Relaxed structures from a DFT study of these cases:
- solid Rh(C5Me5)(cod); molecular crystal, 4 formula units per primitive cell, hypothetical packing copied from the Co analogue
- gaseous Rh(C5Me5)(cod); 4 formula units per primitive cell, hypothetical packing copied from the Co analogue

They can include metastable forms, forms that only their symmetry keeps from distorting, and reference structures, such as a clean host or a free molecule. Many lattices were held, and may come from another functional.

The crystal (RhC18H27), relaxed in rev-vdW-DF2 with the lattice free:
{"group": "P2_1/c", "cell": {"a": 12.566, "b": 9.375, "c": 14.075, "beta": 111.62}, "sites": [["C", "4e", 0.0147, 0.7069, 0.146], ["C", "4e", 0.0643, 0.6741, 0.6008], ["C", "4e", 0.1048, 0.6411, 0.2427], ["C", "4e", 0.1121, 0.6982, 0.5244], ["C", "4e", 0.1269, 0.6572, 0.9826], ["C", "4e", 0.1789, 0.5471, 0.0679], ["C", "4e", 0.1858, 0.1922, 0.1828], ["C", "4e", 0.2263, 0.6609, 0.246], ["C", "4e", 0.2617, 0.6182, 0.1645], ["C", "4e", 0.2725, 0.0943, 0.0064], ["C", "4e", 0.275, 0.0812, 0.1933], ["C", "4e", 0.3153, 0.0371, 0.1131], ["C", "4e", 0.3345, 0.0277, 0.3882], ["C", "4e", 0.3407, 0.008, 0.2849], ["C", "4e", 0.4069, 0.5622, 0.6558], ["C", "4e", 0.4189, 0.586, 0.7608], ["C", "4e", 0.4809, 0.6267, 0.6048], ["C", "4e", 0.4924, 0.1786, 0.6649], ["H", "4e", 0.0241, 0.1245, 0.4125], ["H", "4e", 0.0273, 0.568, 0.601], ["H", "4e", 0.0452, 0.6184, 0.9245], ["H", "4e", 0.0563, 0.2492, 0.8347], ["H", "4e", 0.0862, 0.5264, 0.2499], ["H", "4e", 0.099, 0.6942, 0.3103], ["H", "4e", 0.1056, 0.6096, 0.4714], ["H", "4e", 0.1112, 0.0089, 0.5855], ["H", "4e", 0.1242, 0.2005, 0.1036], ["H", "4e", 0.1371, 0.1678, 0.2318], ["H", "4e", 0.1818, 0.1254, 0.9812], ["H", "4e", 0.1858, 0.6715, 0.9413], ["H", "4e", 0.2237, 0.0365, 0.5419], ["H", "4e", 0.2253, 0.2015, 0.7054], ["H", "4e", 0.2494, 0.0658, 0.3824], ["H", "4e", 0.2804, 0.0151, 0.9515], ["H", "4e", 0.2921, 0.6611, 0.3237], ["H", "4e", 0.3209, 0.19, 0.0004], ["H", "4e", 0.3519, 0.5726, 0.9323], ["H", "4e", 0.3525, 0.5907, 0.185], ["H", "4e", 0.3983, 0.1065, 0.4341], ["H", "4e", 0.4109, 0.1202, 0.6284], ["H", "4e", 0.4378, 0.067, 0.8765], ["H", "4e", 0.4379, 0.6268, 0.521], ["H", "4e", 0.4734, 0.2269, 0.2023], ["H", "4e", 0.4802, 0.7161, 0.8967], ["H", "4e", 0.4961, 0.2377, 0.87], ["Rh", "4e", 0.2459, 0.6568, 0.6652]]}

A free molecule (18 C, 27 H and 1 Rh atoms), relaxed in rev-vdW-DF2:
46
pbc="F F F"
H 3.134 1.328 1.27
H 3.289 -0.436 1.159
H 3.194 0.344 2.75
H 0.698 3.176 2.695
H -0.11 3.343 1.126
H 1.629 2.987 1.191
H 1.446 -2.574 2.913
H 2.107 -2.442 1.27
H 0.494 -3.143 1.526
H -3.11 0.912 1.546
H -2.215 2.408 1.212
H -2.424 1.859 2.886
H -2.071 -1.913 3.134
H -1.733 -2.633 1.546
H -2.902 -1.307 1.683
H 0.755 1.825 -3.613
H 1.912 1.859 -2.277
H -2.751 -0.186 -2.932
H -1.178 0.057 -3.678
H 2.449 -0.229 -3.174
H 0.818 -0.569 -3.732
H -1.103 -2.3 -3.233
H -2.125 -2.132 -1.8
H -0.097 2.482 -1.15
H -2.165 1.245 -1.149
H 2.042 -1.409 -1.174
H -0.009 -2.618 -0.807
C 2.803 0.379 1.716
C 0.661 2.774 1.667
C 1.184 -2.355 1.863
C -2.242 1.513 1.853
C -1.94 -1.683 2.061
C 1.023 1.327 -2.658
C -1.668 -0.235 -2.735
C 1.388 -0.151 -2.886
C -1.279 -1.669 -2.337
C -0.079 1.492 -1.627
C -1.308 0.764 -1.637
C 1.139 -0.986 -1.632
C -0.082 -1.698 -1.404
C 1.313 0.251 1.692
C 0.361 1.308 1.675
C 0.572 -0.994 1.738
C -0.971 0.73 1.761
C -0.841 -0.69 1.845
Rh -0.009 -0.013 -0.14

A free molecule (18 C, 27 H and 1 Rh atoms), relaxed in rev-vdW-DF2:
46
pbc="F F F"
H 3.22 -0.723 1.187
H 3.191 0.058 2.78
H 3.231 1.049 1.303
H 0.916 3.152 2.651
H 0.213 3.335 1.033
H 1.907 2.833 1.209
H 1.192 -2.652 3.01
H 1.885 -2.61 1.377
H 0.216 -3.169 1.618
H -1.987 2.6 1.114
H -2.298 2.067 2.778
H -3.016 1.183 1.414
H -3 -1.073 1.595
H -2.32 -1.588 3.154
H -1.944 -2.495 1.673
H 0.333 1.976 -3.586
H 1.479 2.214 -2.26
H -2.702 -0.7 -2.904
H -1.219 -0.139 -3.662
H 2.401 0.285 -3.203
H 0.859 -0.358 -3.748
H -0.672 -2.44 -3.26
H -1.687 -2.502 -1.814
H -0.601 2.414 -1.106
H -2.386 0.797 -1.108
H 2.261 -0.976 -1.214
H 0.495 -2.572 -0.848
C 2.811 0.134 1.745
C 0.899 2.719 1.634
C 0.963 -2.434 1.951
C -2.111 1.71 1.749
C -2.099 -1.483 2.076
C 0.706 1.525 -2.643
C -1.628 -0.537 -2.718
C 1.349 0.15 -2.902
C -0.957 -1.872 -2.35
C -0.393 1.453 -1.598
C -1.456 0.497 -1.607
C 1.287 -0.737 -1.66
C 0.235 -1.678 -1.431
C 1.315 0.146 1.716
C 0.472 1.286 1.664
C 0.467 -1.032 1.788
C -0.907 0.822 1.698
C -0.906 -0.61 1.843
Rh -0.016 -0.025 -0.139

A free molecule (18 C, 27 H and 1 Rh atoms), relaxed in rev-vdW-DF2:
46
pbc="F F F"
H -1.465 -3.121 -0.873
H -3.014 -2.961 -0.017
H -1.5 -3.126 0.9
H -2.892 -0.775 2.934
H -1.282 -0.106 3.267
H -1.448 -1.791 2.728
H -2.84 -0.764 -2.93
H -1.401 -1.781 -2.699
H -1.224 -0.096 -3.235
H -1.204 2.09 2.543
H -2.836 2.458 1.954
H -1.416 3.15 1.135
H -1.407 3.159 -1.086
H -2.835 2.478 -1.898
H -1.209 2.111 -2.505
H 3.407 -1.767 1.515
H 1.985 -2.71 1.052
H 3.14 2.295 0.994
H 3.746 0.685 0.635
H 2.984 -2.49 -1.049
H 3.685 -0.915 -0.709
H 3.457 1.56 -1.581
H 2.097 2.573 -1.079
H 0.985 -0.99 2.371
H 1.227 1.382 2.03
H 1.103 -1.471 -2.043
H 0.976 0.91 -2.374
C -1.948 -2.668 0.005
C -1.841 -0.773 2.593
C -1.795 -0.762 -2.571
C -1.8 2.247 1.631
C -1.797 2.261 -1.587
C 2.471 -1.728 0.921
C 2.864 1.338 0.524
C 2.772 -1.518 -0.574
C 2.536 1.567 -0.962
C 1.521 -0.677 1.466
C 1.677 0.731 1.27
C 1.602 -0.848 -1.29
C 1.518 0.567 -1.481
C -1.788 -1.18 0.012
C -1.743 -0.328 1.167
C -1.719 -0.32 -1.142
C -1.747 1.057 0.727
C -1.74 1.063 -0.693
Rh 0.14 -0.019 0.005
